Relaxed structures from a DFT study of the Σ59 (553)[1-10] symmetric tilt grain boundary in rock-salt MgO

They can include metastable forms and reference structures, such as a clean host or a free molecule. Learned potentials proposed many of the starting structures, and made any amorphous part.

One form of the boundary (55 Mg and 55 O atoms), relaxed in r2SCAN:
110
Lattice="2.9725 0 0 1.4863 11.4162 0 0 4.912 31.1457" pbc="T T T"
O 0 0 0
Mg 2.973 6.963 0.293
O 1.486 2.522 0.531
Mg 1.486 9.469 0.84
O 2.973 5.036 1.087
Mg 1.486 0.571 1.355
O 1.486 7.545 1.671
Mg 2.973 3.11 1.884
O 2.973 10.05 2.195
Mg 1.486 5.628 2.466
O 2.973 1.16 2.711
Mg 2.973 8.129 3.073
O 1.486 3.691 3.258
Mg 1.486 10.595 3.571
O 2.973 6.183 3.856
Mg 1.486 1.731 4.023
O 1.486 8.722 4.444
Mg 2.973 4.288 4.603
O 2.973 11.202 4.894
Mg 1.486 6.836 5.279
O 2.973 2.368 5.376
Mg 2.973 9.207 5.955
O 1.486 4.755 6.096
Mg 1.486 11.745 6.187
Mg 1.486 2.853 6.623
O 2.973 7.316 6.551
O 1.486 10.001 7.343
Mg 2.973 5.585 7.366
O 2.973 12.52 7.378
Mg 2.973 9.946 8.743
Mg 1.486 12.504 8.685
O 1.486 5.525 8.783
O 2.973 2.856 9.41
Mg 1.486 7.215 9.69
O 2.973 11.675 9.895
Mg 2.973 4.711 10.034
O 1.486 9.143 10.164
Mg 1.486 2.344 10.664
O 2.973 6.742 10.932
Mg 1.486 11.16 11.194
O 1.486 4.239 11.515
Mg 2.973 8.655 11.699
O 1.486 13.093 12.051
Mg 1.486 6.114 12.319
O 2.973 10.539 12.531
Mg 2.973 3.628 12.846
O 1.486 8.073 13.076
Mg 2.973 12.525 13.376
O 2.973 5.571 13.681
Mg 1.486 9.989 13.922
O 1.486 3.046 14.223
Mg 2.973 7.492 14.473
O 1.486 11.92 14.736
Mg 1.486 4.977 15.044
O 2.973 9.409 15.291
Mg 0 2.456 15.573
O 1.486 6.919 15.855
Mg 2.973 11.351 16.102
O 2.973 4.408 16.41
Mg 1.486 8.836 16.673
O 2.973 13.282 16.923
Mg 2.973 6.339 17.224
O 1.486 10.758 17.465
Mg 1.486 3.804 17.77
O 2.973 8.255 18.07
Mg 1.486 12.7 18.3
O 1.486 5.789 18.615
Mg 2.973 10.214 18.827
O 2.973 3.235 19.095
Mg 1.486 7.673 19.447
O 2.973 12.089 19.631
Mg 2.973 5.168 19.952
O 1.486 9.586 20.213
Mg 2.973 13.984 20.481
O 2.973 7.185 20.982
Mg 1.486 11.617 21.111
O 1.486 4.653 21.25
Mg 2.973 9.113 21.456
O 1.486 13.472 21.736
Mg 1.486 6.382 22.403
O 2.973 10.803 22.363
Mg 2.973 3.824 22.46
O 1.486 3.808 23.767
O 2.973 6.327 23.803
Mg 1.486 10.743 23.78
Mg 2.973 13.475 24.523
O 1.486 9.012 24.595
Mg 2.973 4.583 24.959
O 2.973 11.573 25.05
Mg 1.486 7.121 25.19
O 1.486 13.96 25.77
Mg 2.973 9.492 25.867
O 1.486 5.126 26.252
Mg 1.486 12.04 26.542
O 2.973 7.606 26.702
Mg 2.973 14.597 27.122
O 1.486 10.145 27.29
Mg 2.973 5.733 27.574
O 2.973 12.637 27.888
Mg 1.486 8.199 28.073
O 1.486 15.168 28.435
Mg 2.973 10.7 28.679
O 1.486 6.278 28.951
Mg 1.486 13.218 29.262
O 2.973 8.783 29.475
Mg 2.973 15.757 29.79
O 1.486 11.292 30.059
Mg 2.973 6.859 30.306
O 2.973 13.806 30.614
Mg 1.486 9.366 30.853

One form of the boundary (110 Mg and 110 O atoms), relaxed in r2SCAN:
220
Lattice="5.945 0 0 -1.4863 11.4162 0 -0.0004 -3.8656 31.1192" pbc="T T T"
Mg 0 0 0
Mg 2.973 0 0
O -0.001 6.952 0.28
O 2.973 6.952 0.283
Mg 1.487 2.529 0.533
Mg 4.459 2.53 0.535
O 1.487 9.463 0.83
O 4.457 9.462 0.826
Mg 0.001 5.04 1.106
Mg 2.972 5.036 1.101
O 1.486 0.588 1.347
O 4.46 0.592 1.351
Mg 1.482 7.53 1.657
Mg 4.461 7.53 1.656
O -0.002 3.122 1.909
O 2.976 3.116 1.894
Mg -0.001 10.051 2.179
Mg 2.972 10.06 2.191
O 1.484 5.613 2.503
O 4.461 5.614 2.507
Mg 0.001 1.174 2.713
Mg 2.973 1.175 2.707
O -0.002 8.095 3.032
O 2.971 8.088 3.036
Mg 1.487 3.675 3.274
Mg 4.461 3.683 3.273
O 1.49 10.637 3.513
O 4.454 10.634 3.511
Mg 0 6.196 3.916
Mg 2.969 6.2 3.871
O 1.488 1.782 4.041
O 4.463 1.777 4.06
Mg 1.49 8.685 4.388
Mg 4.45 8.685 4.389
O 2.972 4.253 4.636
O 0.009 4.293 4.744
Mg 1.484 -0.176 4.816
Mg 4.461 -0.14 4.915
O 1.454 6.742 5.352
O 4.482 6.745 5.359
Mg -0.034 2.307 5.484
Mg 3.014 2.28 5.453
O -0.002 9.258 5.686
O 2.968 9.251 5.694
Mg 1.583 4.803 5.995
Mg 4.348 4.831 6.014
O 0.052 0.405 6.126
O 2.919 0.413 6.134
O 1.471 2.859 6.848
O 4.507 3.009 6.83
Mg 2.957 7.282 6.838
Mg -0.006 7.533 6.755
Mg 1.523 9.961 6.939
Mg 4.413 9.959 6.939
Mg 1.476 0.85 7.428
O 2.927 5.306 7.422
Mg 2.981 3.465 8.13
O 1.482 -0.928 8.165
O 4.454 -0.928 8.217
Mg 0.009 3.465 8.25
O 1.476 7.975 8.192
O 4.449 7.975 8.189
Mg 4.449 0.85 8.953
O -0.045 5.306 8.959
Mg -1.45 9.963 9.443
Mg 1.441 9.961 9.443
O 4.444 2.858 9.532
O 1.534 3.008 9.55
Mg -0.015 7.282 9.543
Mg 2.966 7.535 9.626
O -0.054 0.414 10.248
O 3.024 0.406 10.256
Mg 1.376 4.83 10.366
Mg 4.556 4.802 10.385
O -0.005 9.254 10.689
O 2.97 9.26 10.696
Mg 0.042 2.28 10.927
Mg 2.938 2.306 10.896
O 1.509 6.746 11.021
O 4.426 6.743 11.027
Mg 1.488 -0.137 11.467
Mg 4.456 -0.173 11.566
O 2.981 4.291 11.635
O -0.001 4.25 11.743
Mg 1.477 8.689 11.993
Mg 4.462 8.689 11.993
O 1.49 1.775 12.321
O 4.46 1.78 12.341
Mg -0.004 6.201 12.506
Mg 2.973 6.196 12.461
O 0.003 -0.774 12.873
O 2.968 -0.776 12.875
Mg 1.487 3.678 13.107
Mg 4.459 3.671 13.104
O -0.001 8.094 13.343
O 2.971 8.101 13.348
Mg 0.001 1.176 13.678
Mg 2.973 1.176 13.671
O 1.489 5.61 13.866
O 4.456 5.61 13.866
Mg 4.458 -1.355 14.209
Mg 1.486 -1.347 14.195
O 0.004 3.106 14.489
O 2.969 3.112 14.473
Mg 1.489 7.535 14.718
Mg 4.455 7.535 14.717
O 1.487 0.597 15.044
O 4.458 0.595 15.05
Mg -0.001 5.029 15.265
Mg 2.973 5.032 15.26
O 0 -1.933 15.56
O 2.972 -1.933 15.56
Mg 1.485 2.518 15.86
Mg 4.46 2.522 15.854
O 0 6.955 16.069
O 2.971 6.953 16.075
Mg 0.004 0.016 16.402
Mg 2.969 0.015 16.402
O 1.489 4.439 16.647
O 4.455 4.445 16.631
Mg 0 8.906 16.91
Mg 2.973 8.898 16.924
O 0.002 1.94 17.253
O 2.97 1.941 17.253
Mg 1.486 6.374 17.448
Mg 4.458 6.374 17.441
O 1.488 -0.55 17.771
O 4.46 -0.544 17.776
Mg -0.001 3.88 18.015
Mg 2.971 3.872 18.013
O 1.49 8.327 18.245
O 4.455 8.324 18.246
Mg 4.462 1.35 18.614
Mg 1.486 1.355 18.658
O -0.002 5.77 18.778
O 2.969 5.775 18.798
Mg -0.004 -1.138 19.126
Mg 2.981 -1.139 19.126
O 4.459 3.3 19.376
O 1.477 3.26 19.485
Mg 0.002 7.724 19.553
Mg 2.97 7.688 19.652
O 0.032 0.808 20.092
O 2.949 0.805 20.098
Mg 1.52 5.245 20.223
Mg 4.417 5.271 20.192
O 1.488 -1.709 20.423
O 4.463 -1.704 20.431
Mg -0.097 2.749 20.735
Mg 3.083 2.721 20.753
O 1.434 7.145 20.864
O 4.512 7.137 20.871
Mg 1.492 0.016 21.493
Mg 4.474 0.269 21.576
O 2.925 4.543 21.569
O 0.015 4.692 21.587
Mg -0.037 -2.412 21.677
Mg 3.018 -2.41 21.676
O 4.504 2.245 22.16
Mg 0.009 6.7 22.167
O 0.009 -0.424 22.93
O 2.982 -0.424 22.927
Mg 4.45 4.086 22.869
O 0.004 8.479 22.902
Mg 1.477 4.086 22.989
O 2.976 8.478 22.954
O 1.531 2.244 23.697
Mg 2.982 6.7 23.692
Mg 0.045 -2.408 24.18
Mg 2.936 -2.411 24.18
Mg 1.501 0.269 24.281
O -0.048 4.541 24.289
O 2.987 4.692 24.271
Mg 4.465 0.017 24.364
O 1.539 7.137 24.985
O 4.407 7.145 24.993
Mg 0.11 2.72 25.105
Mg 2.875 2.748 25.124
O 1.49 -1.7 25.425
O 4.461 -1.707 25.433
Mg 4.492 5.244 25.636
Mg 1.444 5.271 25.666
O -0.024 0.806 25.76
O 3.004 0.809 25.767
Mg -0.003 7.69 26.204
Mg 2.975 7.726 26.303
O 4.449 3.257 26.376
O 1.487 3.297 26.483
Mg 0.009 -1.134 26.73
Mg 2.968 -1.134 26.731
O -0.004 5.774 27.059
O 2.971 5.769 27.078
Mg 1.489 1.35 27.248
Mg 4.458 1.354 27.204
O 0.004 -3.083 27.608
O 2.969 -3.086 27.606
Mg -0.002 3.867 27.846
Mg 2.971 3.876 27.845
O 1.487 -0.538 28.083
O 4.46 -0.544 28.088
Mg 1.485 6.376 28.413
Mg 4.458 6.376 28.406
O -0.003 1.937 28.613
O 2.974 1.938 28.617
Mg 1.486 -2.509 28.929
Mg 4.459 -2.5 28.94
O 1.483 4.435 29.225
O 4.46 4.428 29.21
Mg -0.003 0.021 29.463
Mg 2.976 0.02 29.462
O -0.001 6.958 29.768
O 2.973 6.963 29.772
Mg 1.486 2.515 30.018
Mg 4.458 2.51 30.014
O 0.001 -1.911 30.293
O 2.972 -1.913 30.289
Mg 0 5.021 30.584
Mg 2.971 5.022 30.586
O 1.485 0.599 30.837
O 4.459 0.599 30.839

One form of the boundary (110 Mg and 110 O atoms), relaxed in r2SCAN:
220
Lattice="5.945 0 0 1.4863 11.4162 0 -0.0003 -3.8643 31.079" pbc="T T T"
O 1.485 0 -0.001
O 4.46 0 0.001
Mg 1.487 6.954 0.275
Mg 4.459 6.956 0.273
O 2.973 2.521 0.542
O 5.944 2.522 0.538
Mg 2.973 9.469 0.822
Mg 5.945 9.469 0.824
O 1.486 5.034 1.102
O 4.459 5.038 1.106
Mg 2.973 0.587 1.356
Mg 5.944 0.59 1.358
O 2.975 7.538 1.642
O 5.943 7.538 1.644
Mg 1.483 3.107 1.902
Mg 4.461 3.113 1.917
O 1.486 10.06 2.195
O 4.459 10.054 2.183
Mg 2.973 5.616 2.494
Mg 5.945 5.616 2.496
O 1.483 1.168 2.718
O 4.46 1.169 2.725
Mg 1.488 8.087 3.02
Mg 4.459 8.098 3.013
O 2.976 3.67 3.28
O 5.941 3.676 3.28
Mg 2.971 10.644 3.524
Mg 5.946 10.643 3.524
O 1.489 6.206 3.855
O 4.459 6.204 3.88
Mg 2.968 1.77 4.061
Mg 5.945 1.765 4.092
O 2.967 8.68 4.371
O 5.953 8.679 4.372
Mg 1.489 4.262 4.624
Mg 4.452 4.302 4.73
O 2.973 -0.181 4.846
O 5.941 -0.142 4.929
Mg 3.018 6.727 5.327
Mg 5.908 6.74 5.324
O 1.46 2.289 5.481
O 4.479 2.307 5.507
Mg 4.458 9.241 5.678
Mg 1.49 9.267 5.671
O 2.919 4.798 5.967
O 6.007 4.84 5.966
Mg 1.571 0.419 6.19
Mg 4.372 0.407 6.186
O 4.462 7.481 6.734
Mg 5.887 3.064 6.838
O 1.496 7.279 6.796
Mg 2.986 2.897 6.868
O 2.94 9.918 6.915
O 5.981 9.911 6.917
Mg 1.514 5.267 7.259
O 2.978 0.902 7.63
O 1.467 3.498 8.136
Mg 2.974 -0.965 8.15
Mg 5.947 -0.965 8.211
O 4.439 3.498 8.224
Mg 2.978 7.928 8.181
Mg 5.951 7.928 8.177
O 5.951 0.903 8.728
Mg 4.487 5.268 9.1
O 3.008 9.915 9.445
O 5.913 9.922 9.447
Mg 5.958 2.898 9.492
Mg 2.915 3.066 9.523
O 4.468 7.281 9.563
O 1.489 7.484 9.625
Mg 1.4 0.409 10.175
Mg 4.543 0.422 10.171
O 3.035 4.842 10.394
O 5.891 4.8 10.393
Mg 1.486 9.245 10.683
Mg 4.462 9.272 10.691
O 1.506 2.309 10.853
O 4.433 2.291 10.879
Mg 2.936 6.743 11.034
Mg 5.99 6.729 11.032
O 2.969 -0.139 11.433
O 5.946 -0.177 11.515
Mg 1.48 4.302 11.63
Mg 4.461 4.262 11.736
O 2.981 8.683 11.988
O 5.94 8.684 11.989
Mg 2.972 1.767 12.27
Mg 5.941 1.772 12.301
O 1.486 6.206 12.478
O 4.462 6.209 12.503
Mg 1.487 -0.768 12.84
Mg 4.458 -0.766 12.839
O 2.968 3.676 13.08
O 5.948 3.67 13.081
Mg 1.486 8.104 13.345
Mg 4.46 8.092 13.338
O 1.487 1.172 13.637
O 4.456 1.171 13.644
Mg 2.973 5.615 13.857
Mg 5.945 5.614 13.862
O 2.972 -1.351 14.17
O 5.945 -1.357 14.178
Mg 1.488 3.109 14.448
Mg 4.456 3.102 14.463
O 2.971 7.544 14.713
O 5.947 7.544 14.715
Mg 2.972 0.598 15.011
Mg 5.945 0.594 15.012
O 1.485 5.036 15.247
O 4.46 5.031 15.25
Mg 1.486 -1.933 15.539
Mg 4.459 -1.932 15.54
O 2.971 2.52 15.829
O 5.946 2.516 15.832
Mg 1.486 6.958 16.067
Mg 4.459 6.953 16.068
O 1.484 0.008 16.364
O 4.46 0.008 16.366
Mg 5.943 4.443 16.631
Mg 2.975 4.45 16.616
O 1.486 8.908 16.901
O 4.459 8.902 16.909
Mg 1.486 1.938 17.217
Mg 4.458 1.937 17.222
O 2.975 6.381 17.435
O 5.944 6.38 17.442
Mg 5.945 -0.552 17.734
Mg 2.971 -0.54 17.741
O 1.483 3.882 17.998
O 4.463 3.876 17.999
Mg 2.973 8.318 18.24
Mg 5.944 8.32 18.239
O 2.969 1.343 18.576
O 5.945 1.346 18.601
Mg 1.49 5.78 18.778
Mg 4.459 5.785 18.809
O 1.491 -1.132 19.09
O 4.45 -1.131 19.091
Mg 2.97 3.29 19.343
Mg 5.951 3.25 19.449
O 1.485 7.729 19.564
O 4.462 7.691 19.646
Mg 1.441 0.823 20.047
Mg 4.495 0.809 20.045
O 5.925 5.243 20.226
O 2.998 5.261 20.2
Mg 2.969 -1.72 20.388
Mg 5.945 -1.693 20.396
O 4.396 2.71 20.685
O 1.54 2.752 20.686
Mg 2.888 7.13 20.908
Mg 6.031 7.142 20.904
O 5.941 0.067 21.454
O 2.963 0.271 21.516
O 1.518 -2.37 21.632
O 4.423 -2.363 21.634
Mg 4.516 4.485 21.556
Mg 1.473 4.654 21.587
Mg 2.944 2.284 21.979
O 1.48 6.649 22.351
Mg 1.48 -0.376 22.902
Mg 4.453 -0.376 22.898
O 2.992 4.054 22.855
O 5.964 4.054 22.943
Mg 1.484 8.517 22.868
Mg 4.457 8.517 22.929
O 4.453 6.65 23.449
Mg 5.917 2.285 23.82
O 1.45 -2.359 24.162
O 4.49 -2.366 24.164
Mg 1.544 4.487 24.241
Mg 4.445 4.655 24.211
O 2.969 0.071 24.345
O 5.935 0.273 24.283
Mg 3.059 7.145 24.893
Mg 5.86 7.133 24.889
O 1.424 2.712 25.113
O 4.512 2.754 25.112
Mg 2.972 -1.689 25.401
Mg 5.941 -1.715 25.408
O 2.952 5.245 25.572
O 5.971 5.263 25.598
Mg 1.523 0.812 25.755
Mg 4.413 0.825 25.752
O 1.49 7.694 26.15
O 4.458 7.732 26.233
Mg 2.979 3.25 26.349
Mg 5.942 3.29 26.455
O 1.478 -1.127 26.707
O 4.464 -1.128 26.708
Mg 1.486 5.787 26.987
Mg 4.463 5.782 27.018
O 2.972 1.348 27.199
O 5.942 1.345 27.224
Mg 1.485 -3.091 27.556
Mg 4.46 -3.092 27.555
O 1.49 3.876 27.799
O 4.455 3.881 27.799
Mg 2.972 -0.546 28.066
Mg 5.943 -0.535 28.059
O 2.971 6.383 28.354
O 5.948 6.384 28.361
Mg 1.486 1.936 28.583
Mg 4.458 1.935 28.585
O 2.972 -2.502 28.896
O 5.945 -2.508 28.884
Mg 2.97 4.439 29.162
Mg 5.948 4.445 29.177
O 1.487 0.014 29.435
O 4.456 0.014 29.437
Mg 1.487 6.962 29.721
Mg 4.458 6.965 29.723
O 2.972 2.514 29.973
O 5.945 2.518 29.977
Mg 1.486 -1.917 30.255
Mg 4.458 -1.917 30.257
O 1.487 5.03 30.541
O 4.458 5.031 30.537
Mg 2.972 0.596 30.807
Mg 5.944 0.598 30.804

One form of the boundary (54 Mg and 54 O atoms), relaxed in r2SCAN:
108
Lattice="2.9725 0 0 1.4863 11.4162 0 0 3.6174 31.1449" pbc="T T T"
O 0.743 5.708 0
Mg 2.229 1.253 0.24
O 2.229 8.201 0.577
Mg 0.743 3.781 0.8
O 3.716 10.738 1.105
Mg 2.229 6.289 1.375
O 0.743 1.85 1.591
Mg 3.716 8.804 1.954
O 2.229 4.381 2.186
Mg 2.229 11.325 2.486
O 3.716 6.835 2.799
Mg 2.229 2.376 2.936
O 2.229 9.357 3.29
Mg 0.743 4.957 3.538
O 2.229 0.517 3.8
O 0.743 3.061 4.247
Mg 2.229 7.441 4.173
Mg 3.716 10.048 4.666
O 2.229 5.436 5.176
Mg 0.743 0.991 5.367
Mg 2.229 3.498 5.43
O 3.716 7.932 5.511
O 2.229 10.529 5.917
O 2.229 1.887 6.396
Mg 0.743 6.179 6.629
Mg 2.229 8.807 6.708
O 2.229 6.071 8.112
O 3.716 8.726 8.066
Mg 2.229 2.244 8.209
Mg 3.716 10.452 8.947
O 0.743 3.295 9.043
Mg 2.229 7.879 9.251
Mg 0.743 5.292 9.519
O 3.716 12.293 9.614
O 2.229 9.874 10.166
Mg 2.229 2.891 10.523
O 3.716 7.291 10.574
Mg 2.229 11.813 10.949
O 2.229 4.809 11.107
Mg 3.716 9.245 11.499
O 0.743 2.3 11.809
Mg 2.229 6.706 11.927
O 3.716 11.2 12.327
Mg 0.743 4.266 12.541
O 2.229 8.659 12.823
Mg 2.229 1.707 13.162
O 0.743 6.161 13.35
Mg 2.229 10.608 13.669
O 2.229 3.666 13.92
Mg 3.716 8.082 14.191
O 2.229 12.545 14.504
Mg 2.229 5.593 14.739
O 3.716 10.018 15.032
Mg 0.743 3.082 15.287
O 2.229 7.517 15.572
Mg 3.716 11.951 15.858
O 0.743 5.015 16.112
Mg 2.229 9.441 16.406
O 2.229 2.489 16.641
Mg 0.743 6.952 16.954
O 2.229 11.367 17.225
Mg 2.229 4.426 17.476
O 3.716 8.873 17.795
Mg 2.229 13.327 17.983
O 2.229 6.375 18.322
Mg 3.716 10.768 18.604
O 0.743 3.834 18.817
Mg 2.229 8.327 19.218
O 3.716 12.733 19.336
Mg 0.743 5.788 19.646
O 2.229 10.224 20.038
Mg 2.229 3.221 20.196
O 0.743 7.742 20.571
Mg 2.229 12.143 20.621
O 2.229 5.16 20.979
O 0.743 2.74 21.531
Mg 3.716 9.741 21.626
Mg 2.229 7.154 21.894
O 3.716 11.738 22.102
Mg 0.743 4.581 22.198
Mg 2.229 12.789 22.936
O 2.229 8.962 23.033
O 0.743 6.308 23.079
Mg 2.229 6.226 24.436
Mg 3.716 8.854 24.515
O 2.229 13.146 24.749
O 2.229 4.505 25.228
O 0.743 7.102 25.633
Mg 2.229 11.536 25.714
Mg 3.716 14.043 25.778
O 2.229 9.598 25.969
Mg 0.743 4.986 26.479
O 3.716 11.973 26.898
Mg 2.229 7.593 26.972
O 2.229 14.517 27.345
Mg 3.716 10.077 27.607
O 2.229 5.676 27.855
Mg 2.229 12.658 28.209
O 0.743 8.199 28.346
Mg 2.229 3.708 28.658
O 2.229 10.652 28.959
Mg 0.743 6.23 29.19
O 3.716 13.183 29.554
Mg 2.229 8.745 29.77
O 0.743 4.295 30.04
Mg 3.716 11.253 30.345
O 2.229 6.832 30.568
Mg 2.229 13.78 30.904

One form of the boundary (53 Mg and 53 O atoms), relaxed in r2SCAN:
106
Lattice="2.9725 0 0 1.4863 11.4162 0 0 5.4421 30.4028" pbc="T T T"
O 0 0 0
Mg 2.973 6.969 0.265
O 1.486 2.52 0.593
Mg 1.486 9.471 0.798
O 2.973 5.023 1.122
Mg 1.486 0.566 1.357
O 1.486 7.544 1.611
Mg 2.973 3.105 1.945
O 2.973 10.063 2.12
Mg 1.486 5.645 2.482
O 2.973 1.184 2.759
Mg 2.973 8.151 3.013
O 1.486 3.629 3.396
Mg 1.486 10.581 3.534
O 2.973 6.196 3.817
Mg 1.486 1.656 4.048
O 1.486 8.736 4.314
Mg 2.973 4.364 4.709
O 2.973 11.163 4.788
Mg 1.486 6.95 5.218
Mg 2.973 9.361 5.855
O 1.486 1.933 6.036
O 1.486 4.826 6.061
Mg 1.486 11.95 6.176
O 2.973 7.47 6.446
O 1.486 10.223 7.126
Mg 2.973 5.755 7.257
Mg 1.486 3.214 7.465
O 1.486 5.762 8.579
Mg 2.973 10.316 8.563
O 2.973 3.249 8.754
Mg 1.486 7.511 9.382
O 2.973 11.972 9.529
Mg 2.973 5.003 9.828
O 1.486 9.412 9.876
Mg 1.486 2.43 10.148
O 2.973 7.012 10.619
Mg 1.486 11.475 10.747
O 1.486 4.455 11.127
Mg 2.973 8.952 11.381
O 1.486 13.384 11.613
Mg 1.486 6.387 11.995
O 2.973 10.829 12.177
Mg 2.973 3.847 12.466
O 1.486 8.34 12.739
Mg 2.973 12.784 12.967
O 2.973 5.815 13.31
Mg 1.486 10.279 13.546
O 1.486 3.299 13.84
Mg 2.973 7.76 14.12
O 1.486 12.204 14.357
Mg 1.486 5.223 14.681
O 2.973 9.687 14.925
Mg 0 2.721 15.201
O 1.486 7.171 15.478
Mg 2.973 11.635 15.722
O 2.973 4.654 16.045
Mg 1.486 9.098 16.282
O 2.973 13.559 16.563
Mg 2.973 6.58 16.857
O 1.486 11.043 17.093
Mg 1.486 4.074 17.435
O 2.973 8.518 17.664
Mg 1.486 13.011 17.937
O 1.486 6.029 18.226
Mg 2.973 10.472 18.407
O 2.973 3.474 18.79
Mg 1.486 7.906 19.022
O 2.973 12.403 19.276
Mg 2.973 5.383 19.656
O 1.486 9.846 19.784
Mg 2.973 14.428 20.255
O 2.973 7.446 20.527
Mg 1.486 11.856 20.575
O 1.486 4.886 20.874
Mg 2.973 9.347 21.021
O 1.486 13.61 21.649
Mg 1.486 6.543 21.84
O 2.973 11.097 21.823
Mg 2.973 13.644 22.938
Mg 1.486 11.103 23.146
O 2.973 6.635 23.277
O 1.486 9.388 23.957
Mg 2.973 4.909 24.226
O 2.973 12.032 24.342
O 2.973 14.925 24.367
Mg 1.486 7.497 24.548
Mg 2.973 9.908 25.185
O 1.486 5.695 25.615
Mg 1.486 12.494 25.693
O 2.973 8.122 26.089
Mg 2.973 15.203 26.355
O 1.486 10.662 26.586
Mg 2.973 6.277 26.868
O 2.973 13.229 27.007
Mg 1.486 8.708 27.39
O 1.486 15.674 27.644
Mg 2.973 11.214 27.92
O 1.486 6.795 28.282
Mg 1.486 13.753 28.458
O 2.973 9.314 28.792
Mg 2.973 16.292 29.046
O 1.486 11.836 29.281
Mg 2.973 7.387 29.605
O 2.973 14.339 29.809
Mg 1.486 9.889 30.138
